Relaxed structures: P21/c MoO2(100) on Pnma TiSi(110)

4 cells of MoO2(100) on 3 of TiSi(110), with [010] along [001]; the film is strained by +2.5% and −0.9% in the plane and −0.6% along its normal. The learned potential PET-MAD placed the film on the substrate, for up to three pairs of terminations. DFT then relaxed up to 6 Å on each side of the interface, with the rest of the substrate held and the rest of the film rigid, and the same atoms of each slab alone.

The interface (48 Mo, 96 O, 48 Si and 48 Ti atoms), relaxed in r2SCAN+rVV10:
240
Lattice="4.9881 0 0 0 22.3298 0 0 0 40.32" pbc="T T F"
Si 1.836 0.611 6.803
Si 1.836 8.054 6.803
Si 1.836 15.497 6.803
Ti 4.349 0.014 7.421
Ti 4.349 7.457 7.421
Ti 4.349 14.901 7.421
Ti 0.602 2.746 7.921
Ti 0.602 10.189 7.921
Ti 0.602 17.632 7.921
Si 3.133 2.145 8.004
Si 3.133 9.588 8.004
Si 3.133 17.031 8.004
Si 0.633 5.261 8.274
Si 0.633 12.705 8.274
Si 0.633 20.148 8.274
Ti 3.092 4.509 8.933
Ti 3.092 11.953 8.933
Ti 3.092 19.396 8.933
Ti 1.853 7.362 9.332
Ti 1.853 14.805 9.332
Ti 1.853 22.248 9.332
Si 4.268 6.593 9.751
Si 4.268 14.037 9.751
Si 4.268 21.48 9.751
Si 1.816 2.371 10.055
Si 1.816 9.814 10.055
Si 1.816 17.257 10.055
Ti 4.36 1.622 10.429
Ti 4.36 9.065 10.429
Ti 4.36 16.509 10.429
Ti 0.645 4.509 10.87
Ti 0.645 11.952 10.87
Ti 0.645 19.396 10.87
Si 3.232 3.751 11.337
Si 3.232 11.195 11.337
Si 3.232 18.638 11.337
Si 0.725 6.955 11.603
Si 0.725 14.399 11.603
Si 0.725 21.842 11.603
Ti 3.129 6.202 12.024
Ti 3.129 13.646 12.024
Ti 3.129 21.089 12.024
Ti 1.855 1.627 12.475
Ti 1.855 9.07 12.475
Ti 1.855 16.513 12.475
Si 4.266 0.879 12.893
Si 4.266 8.322 12.893
Si 4.266 15.765 12.893
Si 1.772 4.101 13.171
Si 1.772 11.544 13.171
Si 1.772 18.987 13.171
Ti 4.349 3.353 13.589
Ti 4.349 10.796 13.589
Ti 4.349 18.239 13.589
Ti 0.651 6.253 14.056
Ti 0.615 13.665 14.062
Ti 0.644 21.125 14.052
Si 3.223 5.501 14.463
Si 3.193 12.918 14.458
Si 3.214 20.375 14.453
Si 0.731 1.274 14.744
Si 0.699 8.741 14.775
Si 0.714 16.145 14.759
Ti 3.142 0.506 15.182
Ti 3.132 7.98 15.202
Ti 3.129 15.392 15.154
Ti 1.887 3.423 15.641
Ti 1.87 18.288 15.635
Ti 1.823 10.843 15.744
Si 4.29 2.651 16.038
Si 4.277 17.515 16.076
Si 4.237 10.076 16.195
Si 1.833 5.926 16.338
Si 1.791 13.293 16.334
Si 1.829 20.774 16.328
Ti 4.42 5.158 16.675
Ti 4.346 12.561 16.662
Ti 4.397 20.022 16.67
Ti 0.645 0.513 17.169
Ti 0.686 8.028 17.214
Ti 0.586 15.356 17.199
Si 3.074 14.78 17.629
Si 3.233 7.285 17.746
Si 3.181 22.154 17.765
Si 0.671 2.916 17.951
Si 0.727 17.753 17.993
Si 0.504 10.514 18.191
Ti 3.097 2.378 18.331
Ti 3.139 17.16 18.533
Ti 2.076 5.082 18.725
Ti 2.952 9.705 18.683
Ti 2.047 19.869 18.724
Ti 1.958 12.736 18.942
Si 4.572 13.65 18.968
Si 4.598 4.597 19.098
Si 4.563 19.448 19.066
O 2.492 2.973 20.178
O 2.459 8.766 20.321
O 2.607 11.377 20.262
O 2.602 16.86 20.371
O 2.383 5.846 20.458
O 2.376 0.208 20.628
O 2.056 13.969 20.582
O 2.09 19.739 20.619
Mo 1.042 4.521 21.219
Mo 3.526 7.364 21.238
Mo 1.164 10.137 21.178
Mo 3.613 12.958 21.233
Mo 1.171 15.674 21.225
Mo 3.564 18.514 21.224
Mo 1.135 21.36 21.315
Mo 3.462 1.729 21.357
O 4.897 6.062 21.747
O 4.793 8.863 21.708
O 0.039 11.696 21.692
O 0.028 17.271 21.683
O 4.886 0.517 21.786
O 4.723 3.231 21.84
O 4.674 14.526 21.797
O 4.618 20.097 21.826
O 2.173 4.17 22.849
O 2.463 6.976 22.788
O 2.225 9.748 22.776
O 2.174 15.28 22.833
O 2.422 1.384 22.917
O 2.543 12.478 22.88
O 2.496 18.055 22.875
O 2.103 20.879 22.915
Mo 1.04 5.713 23.392
Mo 3.648 8.522 23.377
Mo 1.087 11.293 23.364
Mo 3.622 14.075 23.429
Mo 1.049 16.865 23.373
Mo 3.594 19.625 23.428
Mo 0.97 0.122 23.481
Mo 3.597 2.939 23.457
O 0.104 7.371 24.139
O 4.579 10.168 24.119
O 0.127 12.952 24.141
O 0.093 18.53 24.142
O 0.056 1.788 24.192
O 4.57 4.596 24.153
O 4.554 15.761 24.154
O 4.511 21.321 24.174
O 2.042 0.151 25.225
O 2.56 2.968 25.226
O 2.065 5.757 25.181
O 2.588 8.54 25.172
O 2.057 11.319 25.201
O 2.588 14.112 25.209
O 2.047 16.899 25.203
O 2.584 19.691 25.22
Mo 1.109 1.842 25.964
Mo 3.527 4.633 25.963
Mo 1.109 7.425 25.964
Mo 3.527 10.215 25.963
Mo 1.109 13.007 25.964
Mo 3.527 15.798 25.963
Mo 1.109 18.589 25.964
Mo 3.527 21.38 25.963
O 4.669 0.592 26.528
O 4.952 3.381 26.529
O 4.669 6.174 26.528
O 4.952 8.964 26.529
O 4.669 11.757 26.528
O 4.952 14.546 26.529
O 4.669 17.339 26.528
O 4.952 20.129 26.529
O 2.185 1.442 27.588
O 2.451 4.233 27.587
O 2.185 7.025 27.588
O 2.451 9.816 27.587
O 2.185 12.607 27.588
O 2.451 15.398 27.587
O 2.185 18.189 27.588
O 2.451 20.98 27.587
Mo 3.605 0.179 28.156
Mo 1.033 2.972 28.154
Mo 3.605 5.761 28.156
Mo 1.033 8.554 28.154
Mo 3.605 11.344 28.156
Mo 1.033 14.137 28.154
Mo 3.605 16.926 28.156
Mo 1.033 19.719 28.154
O 4.542 1.867 28.934
O 0.093 4.659 28.93
O 4.542 7.45 28.934
O 0.093 10.241 28.93
O 4.542 13.032 28.934
O 0.093 15.824 28.93
O 4.542 18.614 28.934
O 0.093 21.406 28.93
O 2.579 0.241 29.977
O 2.059 3.034 29.977
O 2.579 5.824 29.977
O 2.059 8.616 29.977
O 2.579 11.406 29.977
O 2.059 14.199 29.977
O 2.579 16.989 29.977
O 2.059 19.781 29.977
Mo 3.492 1.915 30.713
Mo 1.147 4.707 30.713
Mo 3.492 7.498 30.713
Mo 1.147 10.29 30.713
Mo 3.492 13.08 30.713
Mo 1.147 15.872 30.713
Mo 3.492 18.663 30.713
Mo 1.147 21.455 30.713
O 4.979 0.701 31.257
O 4.645 3.493 31.253
O 4.979 6.283 31.257
O 4.645 9.076 31.253
O 4.979 11.866 31.257
O 4.645 14.658 31.253
O 4.979 17.448 31.257
O 4.645 20.241 31.253
O 2.471 1.551 32.432
O 2.165 4.341 32.425
O 2.471 7.133 32.432
O 2.165 9.924 32.425
O 2.471 12.715 32.432
O 2.165 15.506 32.425
O 2.471 18.298 32.432
O 2.165 21.088 32.425
Mo 0.912 0.303 32.867
Mo 3.729 3.093 32.866
Mo 0.912 5.885 32.867
Mo 3.729 8.675 32.866
Mo 0.912 11.468 32.867
Mo 3.729 14.258 32.866
Mo 0.912 17.05 32.867
Mo 3.729 19.84 32.866
O 4.934 1.876 33.585
O 4.692 4.665 33.587
O 4.934 7.458 33.585
O 4.692 10.247 33.587
O 4.934 13.04 33.585
O 4.692 15.83 33.587
O 4.934 18.623 33.585
O 4.692 21.412 33.587

The strained slab of P21/c MoO2(100) alone (48 Mo and 96 O atoms), relaxed in r2SCAN+rVV10:
144
Lattice="4.9881 0 0 0 22.3298 0 0 0 26.88" pbc="T T F"
O 2.421 0.217 6.928
O 2.159 3.009 6.928
O 2.421 5.8 6.928
O 2.158 8.591 6.928
O 2.42 11.383 6.928
O 2.158 14.173 6.928
O 2.421 16.966 6.928
O 2.158 19.756 6.928
Mo 3.384 1.841 7.661
Mo 1.196 4.632 7.661
Mo 3.383 7.423 7.661
Mo 1.196 10.215 7.661
Mo 3.383 13.006 7.661
Mo 1.196 15.797 7.661
Mo 3.383 18.588 7.661
Mo 1.196 21.38 7.661
O 4.94 0.58 8.082
O 4.626 3.372 8.081
O 4.941 6.162 8.082
O 4.627 8.953 8.082
O 4.942 11.746 8.081
O 4.628 14.535 8.082
O 4.942 17.328 8.082
O 4.627 20.118 8.082
O 2.461 1.411 9.265
O 2.119 4.203 9.265
O 2.46 6.994 9.265
O 2.119 9.785 9.265
O 2.46 12.576 9.265
O 2.119 15.367 9.265
O 2.46 18.159 9.265
O 2.119 20.95 9.265
Mo 0.971 0.197 9.799
Mo 3.608 2.988 9.799
Mo 0.971 5.779 9.799
Mo 3.608 8.57 9.799
Mo 0.971 11.361 9.799
Mo 3.608 14.152 9.799
Mo 0.972 16.944 9.799
Mo 3.608 19.735 9.799
O 0.071 1.872 10.527
O 4.508 4.664 10.527
O 0.072 7.455 10.527
O 4.508 10.246 10.527
O 0.072 13.038 10.526
O 4.508 15.828 10.527
O 0.072 18.62 10.527
O 4.508 21.411 10.527
O 2.013 0.233 11.586
O 2.566 3.025 11.586
O 2.013 5.816 11.586
O 2.566 8.607 11.586
O 2.013 11.398 11.586
O 2.566 14.19 11.586
O 2.013 16.981 11.586
O 2.566 19.772 11.586
Mo 1.081 1.922 12.345
Mo 3.499 4.713 12.345
Mo 1.081 7.505 12.345
Mo 3.499 10.295 12.345
Mo 1.081 13.087 12.345
Mo 3.499 15.878 12.345
Mo 1.081 18.669 12.345
Mo 3.499 21.46 12.345
O 4.641 0.672 12.91
O 4.924 3.461 12.91
O 4.641 6.254 12.91
O 4.924 9.044 12.91
O 4.641 11.836 12.91
O 4.924 14.626 12.91
O 4.641 17.419 12.91
O 4.924 20.209 12.91
O 2.156 1.522 13.969
O 2.422 4.313 13.969
O 2.156 7.105 13.969
O 2.422 9.896 13.969
O 2.156 12.687 13.969
O 2.422 15.478 13.969
O 2.156 18.27 13.969
O 2.422 21.061 13.969
Mo 3.576 0.259 14.537
Mo 1.005 3.052 14.535
Mo 3.576 5.841 14.537
Mo 1.005 8.634 14.535
Mo 3.576 11.424 14.537
Mo 1.005 14.217 14.535
Mo 3.576 17.006 14.537
Mo 1.005 19.799 14.535
O 4.514 1.947 15.315
O 0.065 4.739 15.311
O 4.514 7.53 15.315
O 0.065 10.321 15.311
O 4.514 13.112 15.315
O 0.065 15.903 15.311
O 4.514 18.695 15.315
O 0.065 21.486 15.311
O 2.55 0.321 16.358
O 2.031 3.114 16.359
O 2.55 5.904 16.358
O 2.031 8.696 16.359
O 2.55 11.486 16.358
O 2.031 14.278 16.359
O 2.55 17.069 16.358
O 2.031 19.861 16.359
Mo 3.464 1.996 17.094
Mo 1.119 4.787 17.094
Mo 3.464 7.578 17.094
Mo 1.119 10.37 17.094
Mo 3.464 13.16 17.094
Mo 1.119 15.952 17.094
Mo 3.464 18.743 17.094
Mo 1.119 21.535 17.094
O 4.951 0.781 17.638
O 4.616 3.573 17.635
O 4.951 6.363 17.638
O 4.616 9.156 17.635
O 4.951 11.946 17.638
O 4.616 14.738 17.635
O 4.951 17.528 17.638
O 4.616 20.321 17.635
O 2.443 1.631 18.814
O 2.136 4.421 18.806
O 2.443 7.213 18.814
O 2.136 10.004 18.806
O 2.443 12.795 18.814
O 2.136 15.586 18.806
O 2.443 18.378 18.814
O 2.136 21.169 18.806
Mo 0.883 0.383 19.248
Mo 3.7 3.173 19.247
Mo 0.883 5.965 19.248
Mo 3.7 8.755 19.247
Mo 0.883 11.548 19.248
Mo 3.7 14.338 19.247
Mo 0.883 17.13 19.248
Mo 3.7 19.92 19.247
O 4.906 1.956 19.966
O 4.664 4.745 19.968
O 4.906 7.538 19.966
O 4.664 10.327 19.968
O 4.906 13.12 19.966
O 4.664 15.91 19.968
O 4.906 18.703 19.966
O 4.664 21.492 19.968

The interface (48 Mo, 96 O, 48 Si and 48 Ti atoms), relaxed in r2SCAN+rVV10:
240
Lattice="4.9881 0 0 0 22.3298 0 0 0 40.32" pbc="T T F"
Ti 1.946 5.649 7.186
Ti 1.946 13.092 7.186
Ti 1.946 20.535 7.186
Si 4.44 4.837 7.257
Si 4.44 12.28 7.257
Si 4.44 19.724 7.257
Si 1.782 0.673 7.481
Si 1.782 8.117 7.481
Si 1.782 15.56 7.481
Ti 4.365 7.326 8.136
Ti 4.365 14.769 8.136
Ti 4.365 22.213 8.136
Ti 0.637 2.788 8.562
Ti 0.637 10.232 8.562
Ti 0.637 17.675 8.562
Si 3.182 2.088 8.732
Si 3.182 9.532 8.732
Si 3.182 16.975 8.732
Si 0.682 5.229 9.245
Si 0.682 12.672 9.245
Si 0.682 20.116 9.245
Ti 3.116 4.489 9.619
Ti 3.116 11.932 9.619
Ti 3.116 19.376 9.619
Ti 1.85 7.371 10.064
Ti 1.85 14.814 10.064
Ti 1.85 22.258 10.064
Si 4.242 6.614 10.527
Si 4.242 14.057 10.527
Si 4.242 21.5 10.527
Si 1.804 2.362 10.76
Si 1.804 9.805 10.76
Si 1.804 17.248 10.76
Ti 4.354 1.622 11.165
Ti 4.354 9.065 11.165
Ti 4.354 16.508 11.165
Ti 0.635 4.475 11.671
Ti 0.635 11.918 11.671
Ti 0.635 19.361 11.671
Si 3.214 3.738 12.068
Si 3.214 11.181 12.068
Si 3.214 18.624 12.068
Si 0.722 6.939 12.338
Si 0.722 14.382 12.338
Si 0.722 21.825 12.338
Ti 3.133 6.191 12.755
Ti 3.133 13.634 12.755
Ti 3.133 21.077 12.755
Ti 1.855 1.627 13.226
Ti 1.855 9.07 13.226
Ti 1.855 16.513 13.226
Si 4.274 0.883 13.635
Si 4.258 15.764 13.625
Si 4.293 8.325 13.66
Si 1.754 4.125 13.886
Si 1.779 11.533 13.932
Si 1.76 18.982 13.929
Ti 4.367 10.797 14.335
Ti 4.333 18.24 14.309
Ti 4.321 3.347 14.405
Ti 0.632 6.231 14.839
Ti 0.597 13.651 14.811
Ti 0.614 21.107 14.83
Si 3.189 5.496 15.229
Si 3.167 12.929 15.231
Si 3.164 20.364 15.236
Si 0.698 1.233 15.526
Si 0.804 8.668 15.543
Si 0.655 16.108 15.514
Ti 3.128 0.498 15.879
Ti 3.051 15.382 15.887
Ti 3.21 7.951 15.971
Ti 1.76 3.421 16.226
Ti 1.958 10.82 16.43
Ti 1.731 18.272 16.403
Si 4.14 17.512 16.693
Si 4.43 10.099 16.761
Si 4.256 2.59 16.98
Si 1.838 5.875 17.215
Si 1.691 13.296 17.152
Si 1.834 20.711 17.254
Ti 4.416 5.157 17.443
Ti 4.363 19.989 17.435
Ti 4.268 12.527 17.472
Ti 0.791 0.618 18.057
Ti 0.54 15.443 18.115
Ti 0.748 8.062 18.193
Si 2.574 3.709 18.444
Si 3.124 14.691 18.422
Si 3.339 22.213 18.387
Si 3.305 7.26 18.526
Si 0.38 18.037 18.631
Si 1.133 11.164 18.764
Ti 2.905 17.321 18.894
Ti 3.488 9.76 18.972
Ti 4.552 2.694 19.611
O 0.492 9.775 19.77
O 1.027 1.323 19.93
O 0.498 4.251 20.023
O 0.736 7.125 20.057
O 1.24 12.241 20.114
O 0.589 15.178 20.119
O 1.371 17.951 20.074
O 0.748 20.769 20.173
Mo 2.035 2.972 20.74
Mo 4.626 22.312 20.739
Mo 2.004 8.386 20.815
Mo 2.074 14.073 20.767
Mo 4.657 16.76 20.831
Mo 4.515 5.812 20.862
Mo 4.547 11.395 20.857
Mo 2.107 19.739 20.905
O 3.628 1.773 21.179
O 3.112 10.066 21.15
O 3.13 15.659 21.348
O 3.596 18.457 21.293
O 3.131 4.541 21.36
O 3.556 12.955 21.378
O 3.331 7.247 21.515
O 3.205 21.242 21.457
O 0.992 2.491 22.45
O 0.653 5.333 22.411
O 0.604 10.842 22.441
O 0.916 8.135 22.484
O 1.038 13.619 22.451
O 0.656 16.397 22.538
O 1.077 19.208 22.465
O 0.685 22.028 22.458
Mo 4.573 1.272 22.958
Mo 2.095 4.061 22.986
Mo 2.069 9.676 22.972
Mo 4.542 12.463 23.043
Mo 2.113 15.208 22.992
Mo 4.554 17.996 22.998
Mo 4.501 6.879 23.053
Mo 2.134 20.829 23.062
O 3.075 0.202 23.742
O 3.587 2.955 23.71
O 3.027 11.342 23.708
O 3.056 16.919 23.731
O 3.043 5.725 23.773
O 3.561 8.569 23.758
O 3.611 14.145 23.761
O 3.635 19.698 23.752
O 0.559 1.309 24.776
O 1.085 4.114 24.782
O 0.571 6.897 24.819
O 1.099 9.692 24.778
O 0.562 12.473 24.816
O 1.117 15.253 24.817
O 0.562 18.06 24.799
O 1.099 20.847 24.828
Mo 2.041 0.208 25.556
Mo 4.611 2.999 25.556
Mo 2.041 5.79 25.556
Mo 4.611 8.582 25.556
Mo 2.041 11.373 25.556
Mo 4.611 14.164 25.556
Mo 2.041 16.955 25.556
Mo 4.611 19.747 25.556
O 3.183 1.749 26.121
O 3.466 4.539 26.121
O 3.183 7.331 26.121
O 3.466 10.121 26.121
O 3.183 12.914 26.121
O 3.466 15.704 26.121
O 3.183 18.496 26.121
O 3.466 21.286 26.121
O 0.699 2.599 27.18
O 0.965 5.391 27.18
O 0.699 8.182 27.18
O 0.965 10.973 27.18
O 0.699 13.764 27.18
O 0.965 16.555 27.18
O 0.699 19.347 27.18
O 0.965 22.138 27.18
Mo 2.119 1.336 27.748
Mo 4.535 4.129 27.747
Mo 2.119 6.919 27.748
Mo 4.535 9.712 27.747
Mo 2.119 12.501 27.748
Mo 4.535 15.294 27.747
Mo 2.119 18.084 27.748
Mo 4.535 20.877 27.747
O 3.595 0.234 28.522
O 3.056 3.025 28.526
O 3.595 5.816 28.522
O 3.056 8.607 28.526
O 3.595 11.398 28.522
O 3.056 14.189 28.526
O 3.595 16.981 28.522
O 3.056 19.772 28.526
O 1.093 1.399 29.57
O 0.573 4.191 29.57
O 1.093 6.981 29.57
O 0.573 9.773 29.57
O 1.093 12.564 29.57
O 0.573 15.356 29.57
O 1.093 18.146 29.57
O 0.573 20.938 29.57
Mo 4.649 0.282 30.305
Mo 2.006 3.073 30.306
Mo 4.649 5.865 30.305
Mo 2.006 8.655 30.306
Mo 4.649 11.447 30.305
Mo 2.006 14.238 30.306
Mo 4.649 17.03 30.305
Mo 2.006 19.82 30.306
O 3.493 1.858 30.849
O 3.159 4.651 30.846
O 3.493 7.44 30.849
O 3.159 10.233 30.846
O 3.493 13.023 30.849
O 3.159 15.816 30.846
O 3.493 18.605 30.849
O 3.159 21.398 30.846
O 0.985 2.708 32.025
O 0.679 5.499 32.018
O 0.985 8.29 32.025
O 0.679 11.081 32.018
O 0.985 13.873 32.025
O 0.679 16.663 32.018
O 0.985 19.455 32.025
O 0.679 22.246 32.018
Mo 4.414 1.46 32.46
Mo 2.243 4.25 32.458
Mo 4.414 7.043 32.46
Mo 2.243 9.833 32.458
Mo 4.414 12.625 32.46
Mo 2.243 15.415 32.458
Mo 4.414 18.208 32.46
Mo 2.243 20.998 32.458
O 3.207 0.24 33.179
O 3.448 3.033 33.178
O 3.207 5.822 33.179
O 3.448 8.615 33.178
O 3.207 11.405 33.179
O 3.448 14.198 33.178
O 3.207 16.987 33.179
O 3.448 19.78 33.178
